Relaxed structures from a DFT study of interstitial H in amorphous In-Ga-Zn oxide (In:Ga:Zn = 3:1:2)

They can include metastable forms and reference structures, such as a clean host or a free molecule. Learned potentials proposed many of the starting structures, and made any amorphous part.

A periodic cell (Ga12HIn36O96Zn24, charge +1), relaxed in r2SCAN:
169
Lattice="12.8724 0 0 0 12.8724 0 0 0 12.8724" pbc="T T T"
O 8.3 9.302 0.032
O 4.548 1.935 0.102
O 0.461 2.988 0.114
O 8.9 5.111 0.203
In 1.74 7.422 0.397
Zn 8.104 11.33 0.384
In 2.535 11.999 0.363
Zn 2.606 2.16 0.595
O 3.876 10.507 0.6
In 11.643 11.653 0.596
Ga 11.77 2.209 0.852
Ga 7.032 5.138 1.021
In 5.862 0.81 1.095
Zn 8.575 2.332 1.095
O 12.023 5.26 1.184
O 7.277 7.018 1.232
O 2.503 3.921 1.403
Ga 5.195 7.399 1.384
Ga 11.915 8.463 1.46
O 12.078 0.518 1.585
O 10.264 7.626 1.586
Ga 0.659 4.216 1.695
Zn 10.158 4.924 1.717
O 3.288 7.167 1.786
O 10.279 2.861 1.943
O 7.391 3.657 1.946
O 2.328 0.579 1.999
In 7.666 8.988 2.026
O 7.201 10.986 2.026
O 7.601 1.049 2.227
O 0.738 8.067 2.166
O 11.659 10.165 2.179
Zn 4.867 10.585 2.212
O 5.457 5.722 2.322
O 5.623 8.75 2.58
O 12.757 2.797 2.705
In 3.438 5.22 2.675
O 5.13 12.479 2.701
O 4.966 2.312 3.224
In 0.519 0.765 3.308
O 1.255 5.194 3.319
O 9.213 5.444 3.335
In 2.28 8.253 3.464
Ga 11.051 2.821 3.627
O 3.468 9.969 3.646
In 7.2 12.358 3.597
In 3.663 0.739 3.656
In 7.043 2.661 3.676
H 4.529 3.124 3.653
In 9.88 7.335 3.687
O 8.658 8.957 3.833
Zn 6.196 5.852 4.086
O 0.848 11.707 4.097
In 12.358 10.02 4.199
O 11.767 7.782 4.31
O 3.943 4.257 4.457
O 11.63 1.331 4.645
O 9.088 2.654 4.647
O 3.625 7.142 4.643
O 9.004 11.778 4.552
O 2.04 1.783 4.689
Zn 2.043 3.691 4.694
In 5.083 8.883 4.682
In 12.799 5.941 4.771
O 11.395 4.221 4.875
O 6.442 10.653 4.855
O 6.913 0.997 5.093
O 6.866 4.321 5.084
O 1.146 9.019 5.149
Ga 8.245 10.212 5.086
O 6.43 7.383 5.159
Zn 10.592 12.623 5.184
In 9.089 4.709 5.305
In 2.388 10.827 5.321
O 3.664 12.557 5.517
O 9.348 6.786 5.803
O 1.698 5.133 5.937
O 11.533 11.062 5.876
Zn 5.158 3.849 6.003
Ga 8.272 1.679 6.11
Ga 3.164 6.244 6.188
Zn 5.288 11.6 6.182
O 4.179 9.932 6.317
In 11.199 2.562 6.457
O 9.841 0.898 6.681
In 2.78 1.26 6.74
O 4.692 2.209 6.83
O 12.668 6.623 6.791
In 7.672 7.513 6.787
O 8.471 9.636 6.83
Zn 10.843 7.181 6.929
O 9.621 3.892 7.159
O 4.456 5.321 7.179
O 0.488 0.87 7.314
In 0.726 8.543 7.319
Zn 10.257 10.353 7.264
O 1.523 10.654 7.31
O 2.651 7.5 7.499
O 7.506 2.214 7.739
O 12.427 3.662 7.733
Zn 0.815 5.191 7.702
O 11.447 8.909 7.708
Zn 4.251 8.74 7.796
In 12.72 11.825 7.846
O 6.256 11.994 7.774
O 2.268 2.948 7.893
O 7.361 5.743 8.044
O 6.199 8.37 8.04
In 5.702 1.122 8.266
Ga 0.645 2.318 8.45
Zn 5.6 6.428 8.494
O 10.766 11.785 8.507
O 3.433 0.304 8.589
Zn 9.619 0.645 8.592
Ga 7.509 3.898 8.57
In 7.192 10.341 8.621
O 10.216 6.52 8.667
In 3.704 4.201 8.927
In 10.725 4.391 8.971
In 2.833 11.222 9.053
O 10.663 2.166 9.175
O 1.813 5.221 9.331
O 5.817 3.714 9.408
O 0.503 8.191 9.491
O 3.492 9.27 9.457
Zn 8.589 6.312 9.734
In 10.915 8.302 9.712
O 8.893 9.664 9.703
O 0.869 11.431 9.773
O 8.761 4.299 9.917
O 4.338 6.285 9.919
In 2.384 7.223 9.868
O 8.483 12.639 9.859
O 0.46 2.059 10.238
O 5.57 1.07 10.347
Zn 3.427 1.109 10.532
O 6.104 10.249 10.5
O 12.022 4.498 10.62
In 10.111 11.442 10.586
O 3.319 3.146 10.737
Ga 11.479 1.857 10.772
O 7.492 7.173 10.987
O 11.38 9.872 10.956
O 3.636 11.616 11.017
Zn 5.537 12.064 11.024
In 1.258 3.904 11.131
Zn 7.538 9.127 11.14
In 0.538 9.664 11.138
Zn 0.689 12.857 11.105
O 11.658 0.073 11.206
Zn 7.713 0.804 11.192
O 10.36 6.951 11.262
Zn 5.669 6.474 11.356
In 5.511 3.09 11.491
In 4.218 9.572 11.546
O 2.322 8.563 11.647
Zn 9.066 3.707 11.729
O 2.183 0.791 12.026
O 1.324 5.817 12.032
In 12.037 6.013 12.071
O 7.612 2.404 12.177
O 10.578 2.478 12.249
O 5.921 4.904 12.431
O 5.066 7.92 12.509
O 6.73 12.487 12.482
O 12.611 8.074 12.645
In 8.949 7.245 12.732
O 0.675 11.168 12.681
O 9.783 11.822 12.659

A periodic cell (Ga12HIn36O96Zn24, charge +1), relaxed in HSE06:
169
Lattice="12.8724 0 0 0 12.8724 0 0 0 12.8724" pbc="T T T"
O 8.283 9.29 0.04
O 4.577 1.904 0.108
O 0.457 2.973 0.107
O 8.883 5.117 0.21
In 1.745 7.425 0.382
Zn 8.15 11.32 0.376
In 2.507 11.995 0.366
Zn 2.624 2.141 0.589
O 3.861 10.532 0.585
In 11.668 11.629 0.655
Ga 11.77 2.2 0.85
Ga 7.019 5.15 1.034
In 5.868 0.736 1.07
Zn 8.545 2.36 1.122
O 12.009 5.241 1.174
O 7.265 7.029 1.243
O 2.498 3.89 1.415
Ga 5.183 7.41 1.388
Ga 11.929 8.442 1.472
O 12.092 0.512 1.593
O 10.273 7.63 1.587
Ga 0.655 4.21 1.67
Zn 10.149 4.916 1.716
O 3.277 7.162 1.782
O 10.281 2.846 1.946
O 2.332 0.557 2.007
O 7.401 3.697 1.993
In 7.639 9.005 2.025
O 7.264 11.012 2.031
O 7.561 1.066 2.228
O 0.759 8.061 2.15
O 11.687 10.144 2.203
Zn 4.795 10.588 2.23
O 5.434 5.737 2.319
In 3.426 5.21 2.638
O 5.605 8.777 2.57
O 12.765 2.787 2.692
O 5.131 12.473 2.701
In 0.528 0.772 3.319
O 4.946 2.32 3.277
O 1.251 5.19 3.308
O 9.26 5.457 3.35
In 2.268 8.241 3.469
Ga 11.073 2.825 3.614
In 7.216 12.364 3.596
In 3.663 0.734 3.657
In 7.021 2.66 3.684
H 4.517 3.131 3.687
In 9.884 7.35 3.684
O 3.44 9.956 3.651
O 8.631 8.939 3.826
Zn 6.095 5.827 4.123
O 0.848 11.717 4.106
In 12.366 10.028 4.212
O 11.778 7.763 4.281
O 3.952 4.317 4.453
O 9.004 11.773 4.555
O 11.631 1.346 4.652
O 2.055 1.79 4.688
O 9.075 2.675 4.66
Zn 2.053 3.703 4.674
O 3.612 7.168 4.658
In 5.074 8.891 4.673
In 12.795 5.93 4.762
O 6.441 10.654 4.84
O 11.411 4.219 4.855
O 6.934 0.996 5.085
O 6.848 4.314 5.092
O 1.137 9.027 5.146
Ga 8.24 10.209 5.072
O 6.393 7.38 5.16
Zn 10.585 12.634 5.204
In 9.061 4.721 5.29
In 2.378 10.826 5.325
O 3.651 12.552 5.507
O 9.335 6.788 5.806
O 1.692 5.134 5.93
O 11.527 11.056 5.863
Zn 5.137 3.828 6.024
Ga 8.265 1.708 6.117
Ga 3.161 6.233 6.18
Zn 5.291 11.601 6.171
O 4.178 9.941 6.296
In 11.171 2.614 6.424
O 9.84 0.936 6.681
In 2.787 1.251 6.75
O 4.703 2.162 6.818
O 12.667 6.615 6.776
In 7.653 7.509 6.76
O 8.467 9.628 6.813
Zn 10.835 7.149 6.947
O 9.645 3.932 7.137
O 4.436 5.306 7.192
In 0.712 8.533 7.314
Zn 10.268 10.339 7.258
O 1.519 10.639 7.313
O 0.577 0.831 7.351
O 2.651 7.502 7.484
O 7.478 2.248 7.731
O 12.433 3.639 7.717
Zn 0.817 5.182 7.701
O 11.437 8.884 7.713
Zn 4.244 8.757 7.774
O 6.265 11.974 7.776
O 2.293 2.948 7.908
In 12.743 11.818 7.863
O 7.356 5.746 8.044
O 6.195 8.365 8.014
In 5.706 1.096 8.258
Ga 0.662 2.316 8.44
Zn 5.592 6.424 8.481
O 10.793 11.783 8.488
O 3.455 0.288 8.591
Zn 9.67 0.65 8.591
Ga 7.472 3.908 8.595
In 7.184 10.304 8.604
O 10.213 6.512 8.693
In 3.69 4.219 8.965
In 10.721 4.385 8.968
In 2.834 11.225 9.062
O 10.668 2.196 9.181
O 1.813 5.245 9.348
O 5.796 3.74 9.444
O 3.504 9.283 9.445
O 0.541 8.203 9.468
Zn 8.573 6.294 9.74
In 10.86 8.307 9.709
O 8.888 9.666 9.688
In 2.411 7.26 9.813
O 0.885 11.421 9.781
O 8.755 4.289 9.911
O 4.339 6.305 9.917
O 8.547 12.669 9.882
O 0.468 2.089 10.229
O 5.595 1.071 10.333
Zn 3.441 1.112 10.533
O 6.108 10.229 10.483
O 12.019 4.527 10.608
In 10.151 11.463 10.584
Ga 11.494 1.887 10.767
O 3.314 3.151 10.76
O 11.395 9.871 10.893
O 7.493 7.166 11.001
O 3.663 11.607 11.004
Zn 5.564 12.051 10.993
In 1.244 3.917 11.135
Zn 7.547 9.121 11.136
In 0.533 9.646 11.125
Zn 0.678 12.851 11.106
O 11.658 0.101 11.16
Zn 7.72 0.822 11.19
O 10.36 6.975 11.289
Zn 5.661 6.479 11.376
In 5.511 3.091 11.515
In 4.213 9.578 11.542
O 2.322 8.552 11.628
Zn 9.067 3.712 11.732
O 2.19 0.768 12.02
O 1.292 5.769 12.123
In 12.028 6.018 12.079
O 7.61 2.417 12.188
O 10.592 2.491 12.245
O 5.907 4.901 12.449
O 5.049 7.933 12.515
O 6.763 12.465 12.46
O 12.618 8.08 12.647
O 0.662 11.161 12.672
O 9.851 11.761 12.664
In 8.943 7.247 12.751

A periodic cell (Ga12HIn36O96Zn24, charge +1), relaxed in r2SCAN:
169
Lattice="12.8724 0 0 0 12.8724 0 0 0 12.8724" pbc="T T T"
O 8.237 9.308 0.071
O 4.689 2.15 0.234
O 0.632 3.038 0.156
O 8.946 5.128 0.208
Zn 8.106 11.29 0.404
In 2.468 11.957 0.388
In 1.726 7.571 0.454
O 3.939 10.597 0.513
In 11.573 11.854 0.463
Zn 2.318 2.068 0.665
Ga 11.851 2.406 0.946
Ga 7.224 5.217 0.899
In 5.822 0.699 1.154
Zn 8.466 2.43 1.232
O 11.917 5.131 1.151
O 7.146 7.009 1.291
Ga 5.094 7.547 1.365
Ga 11.863 8.623 1.398
O 12.139 0.637 1.526
In 4.702 3.79 1.597
Ga 0.843 4.503 1.569
O 10.258 7.676 1.591
Zn 10.169 4.95 1.813
O 3.263 7.48 1.769
O 2.631 3.666 1.872
O 2.319 0.529 2.003
O 10.188 2.885 1.982
O 6.987 3.777 1.956
In 7.638 9.019 2.102
O 11.502 10.33 2.051
O 7.402 11.055 2.113
O 0.688 8.466 2.165
O 7.533 1.133 2.304
Zn 4.621 10.569 2.273
O 4.994 5.803 2.411
H 4.056 6 2.626
O 5.612 8.853 2.577
O 12.725 2.939 2.669
O 5.093 12.42 2.747
O 4.992 2.339 3.103
O 1.206 5.519 3.17
In 0.525 0.872 3.319
O 9.183 5.446 3.351
In 2.202 8.09 3.515
In 3.675 0.849 3.646
Ga 11.031 2.852 3.643
In 9.879 7.335 3.723
O 3.376 9.94 3.659
In 7.176 12.391 3.659
In 6.947 2.703 3.79
O 8.677 8.979 3.877
Zn 2.377 3.967 4.069
In 12.378 10.042 4.062
O 0.806 11.784 4.074
O 11.768 7.769 4.305
Zn 5.681 5.806 4.355
O 11.623 1.343 4.601
O 2.117 1.983 4.607
O 9.02 2.649 4.645
In 5.042 8.956 4.708
O 8.948 11.849 4.693
O 4.094 4.676 4.787
In 12.793 5.864 4.78
O 3.635 7.324 4.801
O 6.417 10.684 4.901
O 11.327 4.187 4.958
O 6.407 7.412 5.088
O 1.1 9.058 5.123
Ga 8.221 10.236 5.118
O 6.848 0.998 5.169
O 6.87 4.353 5.166
Zn 10.624 12.626 5.168
In 9.051 4.696 5.346
In 2.346 10.876 5.273
O 3.62 12.643 5.494
O 1.667 5.04 5.815
O 9.345 6.767 5.816
O 11.53 11.041 5.813
Ga 8.3 1.631 6.103
Ga 3.237 6.018 6.054
Zn 5.213 3.822 6.152
Zn 5.236 11.69 6.199
O 4.125 10.042 6.346
In 11.304 2.519 6.507
O 9.899 0.928 6.689
In 2.796 1.431 6.664
In 7.627 7.496 6.729
O 12.679 6.587 6.794
O 8.443 9.612 6.846
O 4.731 2.207 6.943
Zn 10.851 7.146 6.926
In 0.708 8.528 7.216
Zn 10.26 10.329 7.196
O 0.212 1.019 7.282
O 9.529 3.908 7.264
O 4.487 5.327 7.332
O 1.469 10.689 7.257
O 2.611 7.406 7.456
Zn 0.945 5.167 7.654
Zn 4.181 8.663 7.655
O 11.433 8.894 7.681
O 7.596 2.145 7.775
O 12.432 3.73 7.794
In 12.684 11.869 7.776
O 6.196 11.988 7.831
O 2.252 3.021 7.946
O 6.141 8.356 7.995
O 7.429 5.793 8.09
In 5.803 1.137 8.321
O 3.214 0.365 8.526
Ga 0.642 2.352 8.492
Ga 7.734 3.906 8.495
O 10.732 11.778 8.457
Zn 9.595 0.722 8.605
Zn 5.655 6.43 8.565
In 7.115 10.275 8.594
O 10.267 6.513 8.698
In 2.82 11.231 8.942
In 3.752 4.243 9.015
In 10.804 4.428 9.024
O 10.696 2.193 9.256
O 5.985 3.72 9.412
O 1.826 5.287 9.428
O 3.486 9.264 9.358
O 0.473 8.224 9.461
In 2.439 7.322 9.705
In 11.034 8.25 9.698
O 8.808 9.652 9.727
O 0.845 11.44 9.717
Zn 8.626 6.336 9.776
O 8.506 12.736 9.91
O 8.848 4.33 9.977
O 4.367 6.286 9.982
O 0.502 2.072 10.285
Zn 3.341 1.14 10.424
O 5.398 1.083 10.353
O 6.089 10.254 10.506
In 10.052 11.367 10.468
O 12.152 4.636 10.653
Ga 11.541 1.799 10.812
O 3.355 3.181 10.783
O 3.638 11.604 10.892
O 11.338 9.857 10.983
Zn 5.557 12.099 10.994
O 7.486 7.104 11.087
In 0.53 9.705 11.082
Zn 0.758 12.841 11.058
O 11.705 0.017 11.241
In 1.304 3.985 11.164
Zn 7.466 9.085 11.157
O 10.356 6.966 11.283
In 5.687 2.982 11.384
Zn 5.631 6.442 11.438
In 4.189 9.598 11.463
Zn 8.191 0.649 11.591
O 2.297 8.539 11.577
Zn 9.217 3.67 11.735
O 2.248 0.764 12.031
O 7.747 2.403 12.243
In 12.017 6.037 12.166
O 10.747 2.559 12.273
O 5.097 7.989 12.465
O 9.626 12.061 12.509
O 6.71 12.501 12.501
O 5.775 4.824 12.608
O 12.606 8.068 12.629
O 0.636 11.173 12.648
O 1.322 5.593 12.705
In 8.981 7.326 12.761

A periodic cell (Ga12HIn36O96Zn24, charge +1), relaxed in HSE06:
169
Lattice="12.8724 0 0 0 12.8724 0 0 0 12.8724" pbc="T T T"
O 0.605 3.008 0.135
O 8.209 9.292 0.076
O 8.919 5.143 0.208
O 4.718 2.146 0.258
In 1.747 7.505 0.437
Zn 8.15 11.336 0.385
In 2.477 11.96 0.403
O 3.954 10.62 0.513
In 11.653 11.781 0.573
Zn 2.293 2.051 0.674
Ga 11.839 2.366 0.937
Ga 7.203 5.231 0.911
O 11.908 5.112 1.147
In 5.846 0.693 1.152
Zn 8.454 2.441 1.21
O 7.132 7.02 1.297
Ga 5.117 7.552 1.359
Ga 11.906 8.554 1.444
O 12.137 0.614 1.574
In 4.693 3.782 1.625
Ga 0.831 4.466 1.556
O 10.273 7.659 1.585
O 2.632 3.652 1.819
Zn 10.149 4.957 1.804
O 3.287 7.474 1.756
O 2.319 0.51 2.018
O 10.186 2.885 1.988
O 6.981 3.781 1.959
In 7.62 9.06 2.081
O 11.61 10.256 2.145
O 7.374 11.093 2.076
O 0.722 8.284 2.15
O 7.534 1.149 2.303
Zn 4.654 10.6 2.269
O 4.986 5.797 2.405
O 12.743 2.901 2.641
H 4.05 6.027 2.576
O 5.612 8.866 2.575
O 5.105 12.458 2.748
O 4.98 2.368 3.147
O 1.176 5.419 3.174
O 9.15 5.485 3.332
In 0.538 0.869 3.358
In 2.249 8.162 3.489
Ga 11.094 2.881 3.602
In 7.212 12.4 3.649
In 3.68 0.862 3.658
In 9.866 7.354 3.712
O 3.389 9.98 3.657
In 6.943 2.699 3.789
O 8.659 8.986 3.845
Zn 2.345 3.963 4.089
O 0.798 11.798 4.128
In 12.357 10.069 4.152
Zn 5.653 5.819 4.345
O 11.748 7.767 4.311
O 2.108 1.97 4.596
O 8.984 11.834 4.646
O 11.614 1.408 4.652
O 8.976 2.684 4.708
In 5.054 8.968 4.699
O 4.058 4.709 4.782
In 12.801 5.896 4.755
O 3.619 7.362 4.801
O 11.302 4.256 4.872
O 6.441 10.692 4.875
O 6.824 4.357 5.144
O 6.383 7.418 5.107
O 1.1 9.072 5.111
Ga 8.242 10.241 5.105
O 6.853 0.985 5.159
Zn 10.607 12.669 5.226
In 8.969 4.742 5.306
In 2.356 10.882 5.288
O 3.61 12.644 5.494
O 1.658 5.066 5.816
O 9.312 6.787 5.812
O 11.521 11.071 5.864
Ga 3.227 6.037 6.043
Zn 5.151 3.812 6.128
Ga 8.23 1.679 6.156
Zn 5.257 11.697 6.165
O 4.151 10.048 6.322
In 11.112 2.684 6.42
O 9.85 0.978 6.708
In 2.738 1.384 6.692
In 7.609 7.522 6.73
O 12.674 6.569 6.782
O 8.453 9.621 6.831
O 4.677 2.186 6.904
Zn 10.844 7.128 6.907
O 9.55 3.959 7.213
In 0.728 8.493 7.202
O 0.562 0.848 7.342
O 4.46 5.324 7.331
Zn 10.267 10.311 7.271
O 1.51 10.637 7.28
O 2.623 7.418 7.454
Zn 0.925 5.113 7.638
O 12.401 3.646 7.739
Zn 4.176 8.699 7.657
O 11.462 8.867 7.665
O 7.473 2.235 7.772
In 12.732 11.806 7.802
O 6.229 11.995 7.799
O 2.238 3.016 7.961
O 6.141 8.372 7.994
O 7.419 5.812 8.092
In 5.699 1.1 8.294
Ga 0.622 2.305 8.463
Zn 5.63 6.433 8.546
O 10.793 11.779 8.493
O 3.405 0.343 8.563
Zn 9.706 0.67 8.616
Ga 7.619 3.943 8.554
In 7.103 10.291 8.597
O 10.297 6.486 8.697
In 3.711 4.253 9.007
In 10.791 4.397 9.019
In 2.844 11.239 8.965
O 10.698 2.202 9.279
O 1.813 5.281 9.427
O 0.514 8.194 9.449
O 3.486 9.277 9.37
O 5.914 3.811 9.466
In 2.455 7.315 9.692
In 11.161 8.154 9.678
O 8.768 9.729 9.727
O 0.895 11.422 9.744
Zn 8.651 6.343 9.779
O 8.584 12.738 9.925
O 8.832 4.325 9.954
O 4.354 6.306 9.98
O 0.489 2.081 10.266
O 5.541 1.1 10.376
Zn 3.387 1.131 10.46
O 6.061 10.248 10.504
In 10.088 11.349 10.532
O 12.14 4.652 10.634
Ga 11.537 1.796 10.832
O 3.358 3.169 10.779
O 11.403 9.811 10.844
O 3.638 11.604 10.916
Zn 5.533 12.072 11.024
In 1.274 3.968 11.144
O 7.499 7.114 11.08
Zn 7.472 9.101 11.147
In 0.557 9.685 11.094
Zn 0.748 12.835 11.072
O 11.715 0.031 11.262
Zn 7.836 0.816 11.307
O 10.361 6.959 11.288
In 5.607 3.057 11.409
Zn 5.636 6.464 11.431
In 4.18 9.59 11.474
O 2.301 8.516 11.581
Zn 9.201 3.69 11.73
O 2.256 0.75 12.037
O 7.691 2.473 12.222
In 12.008 6.021 12.178
O 10.732 2.57 12.278
O 5.096 8.002 12.464
O 6.739 12.52 12.491
O 5.743 4.857 12.631
O 12.614 8.049 12.635
O 9.812 11.761 12.591
O 1.305 5.555 12.687
O 0.663 11.144 12.672
In 8.982 7.34 12.758

A periodic cell (Ga12HIn36O96Zn24, charge -1), relaxed in r2SCAN:
169
Lattice="12.8724 0 0 0 12.8724 0 0 0 12.8724" pbc="T T T"
O 8.24 9.374 0.024
O 4.69 2.156 0.242
O 0.702 3.051 0.164
In 2.539 11.954 0.226
O 8.95 5.134 0.359
In 11.574 12.012 0.382
In 1.639 7.633 0.455
O 3.878 10.491 0.53
Zn 8.143 11.328 0.475
Zn 2.389 2.065 0.613
Ga 11.818 2.654 0.944
O 11.876 4.88 1.023
Ga 7.143 5.27 1.069
In 5.819 0.718 1.223
Zn 8.472 2.426 1.252
O 7.371 7.065 1.253
Ga 11.808 8.79 1.305
O 12.117 0.804 1.429
Ga 4.833 7.402 1.459
In 4.713 3.822 1.615
Ga 0.895 4.531 1.55
O 10.277 7.783 1.581
O 3.061 7.382 1.841
O 2.349 0.505 1.917
O 2.655 3.641 1.859
O 7.029 3.67 1.941
O 11.528 10.513 1.91
O 10.162 2.979 2.012
Zn 10.222 5.107 2.034
In 7.441 9.006 2.003
O 5.362 5.75 2.21
O 0.487 8.345 2.203
O 7.488 11.03 2.189
O 7.566 1.048 2.334
Zn 4.474 10.534 2.312
O 5.442 8.781 2.553
O 12.701 2.981 2.75
O 5.093 12.348 2.777
O 4.99 2.253 3.058
In 0.516 0.927 3.19
O 1.252 5.46 3.181
H 8.813 5.312 3.28
In 3.638 0.779 3.621
In 1.999 8.024 3.563
Ga 10.921 2.713 3.686
O 11.105 5.972 3.654
In 9.975 7.632 3.745
O 3.241 9.881 3.666
In 6.952 2.62 3.79
In 7.163 12.344 3.781
O 8.13 8.555 3.888
Zn 2.449 3.922 3.966
O 0.842 11.868 4.001
In 12.2 10.412 4.102
Zn 5.643 5.745 4.16
O 11.624 1.186 4.519
O 9.062 2.691 4.517
O 2.135 1.972 4.586
O 8.98 11.736 4.607
O 4.077 4.669 4.75
In 4.981 8.896 4.683
O 10.522 9.356 4.703
In 12.76 5.421 4.762
O 3.422 7.366 4.868
Ga 8.472 10.024 4.949
O 6.461 10.594 4.914
O 6.841 4.325 5.078
O 0.816 9.113 5.055
O 11.334 3.861 5.17
In 9.065 4.749 5.158
Zn 10.451 12.672 5.248
O 7.033 1.081 5.28
O 6.077 7.23 5.277
In 2.272 10.847 5.268
O 3.607 12.602 5.491
O 9.303 6.754 5.759
O 1.659 4.91 5.895
Ga 3.208 5.958 6.012
O 11.679 11.386 6.021
Zn 5.23 3.862 6.138
Zn 5.236 11.565 6.152
Ga 8.379 2.023 6.265
O 4.052 9.99 6.303
In 11.599 2.257 6.492
In 2.844 1.435 6.643
O 12.61 6.599 6.582
In 7.559 7.494 6.646
O 9.903 1.045 6.716
O 8.454 9.575 6.795
O 4.784 2.198 6.886
Zn 10.789 7.124 6.902
O 9.044 3.818 7.093
Zn 10.307 10.341 7.077
In 0.64 8.539 7.156
O 0.331 1.061 7.349
O 4.45 5.335 7.327
O 1.47 10.671 7.27
O 2.5 7.392 7.478
Zn 4.114 8.627 7.619
Zn 0.87 5.296 7.662
O 11.39 8.866 7.666
O 12.424 3.746 7.823
In 12.671 11.899 7.844
O 6.069 11.879 7.852
O 7.589 2.013 8.025
O 2.355 2.979 8.007
O 6.09 8.386 7.956
O 7.385 5.867 8.125
In 5.757 1.032 8.284
O 3.293 0.349 8.515
Ga 0.72 2.452 8.548
Ga 7.643 3.922 8.512
In 7.123 10.222 8.535
O 10.673 11.796 8.478
Zn 9.442 0.758 8.619
Zn 5.616 6.496 8.56
O 10.286 6.431 8.668
In 2.853 11.223 8.945
In 10.773 4.368 9.047
In 3.755 4.31 9.055
O 10.655 2.192 9.235
O 5.935 3.802 9.446
O 1.78 5.306 9.423
O 0.422 8.24 9.444
O 3.488 9.255 9.351
Zn 8.592 6.342 9.741
In 2.39 7.349 9.701
In 10.978 8.257 9.676
O 8.812 9.595 9.684
O 0.869 11.487 9.703
O 8.406 12.676 9.915
O 8.828 4.331 9.977
O 4.336 6.338 9.992
O 0.465 2.108 10.306
O 5.385 1.085 10.35
Zn 3.362 1.234 10.372
In 9.989 11.356 10.436
O 6.078 10.231 10.5
O 12.142 4.661 10.648
Ga 11.491 1.833 10.812
O 3.321 3.237 10.809
O 11.31 9.878 10.947
O 3.633 11.544 10.945
Zn 0.746 0.027 11.033
In 0.499 9.737 11.046
Zn 5.561 12.085 11.009
O 7.465 7.125 11.06
Zn 7.494 9.101 11.136
O 11.688 0.047 11.191
In 1.286 4.024 11.191
O 10.321 6.969 11.265
In 5.743 2.97 11.405
Zn 5.646 6.414 11.464
In 4.216 9.523 11.476
Zn 8.168 0.62 11.61
O 2.26 8.561 11.568
Zn 9.159 3.771 11.819
O 2.277 0.799 11.948
O 7.761 2.382 12.233
In 11.965 6.04 12.18
O 10.716 2.62 12.252
O 9.589 12.133 12.466
O 5.855 4.793 12.573
O 4.993 7.874 12.56
O 12.558 8.115 12.576
O 0.644 11.237 12.573
O 6.667 12.489 12.554
O 1.278 5.644 12.715
In 8.967 7.33 12.771
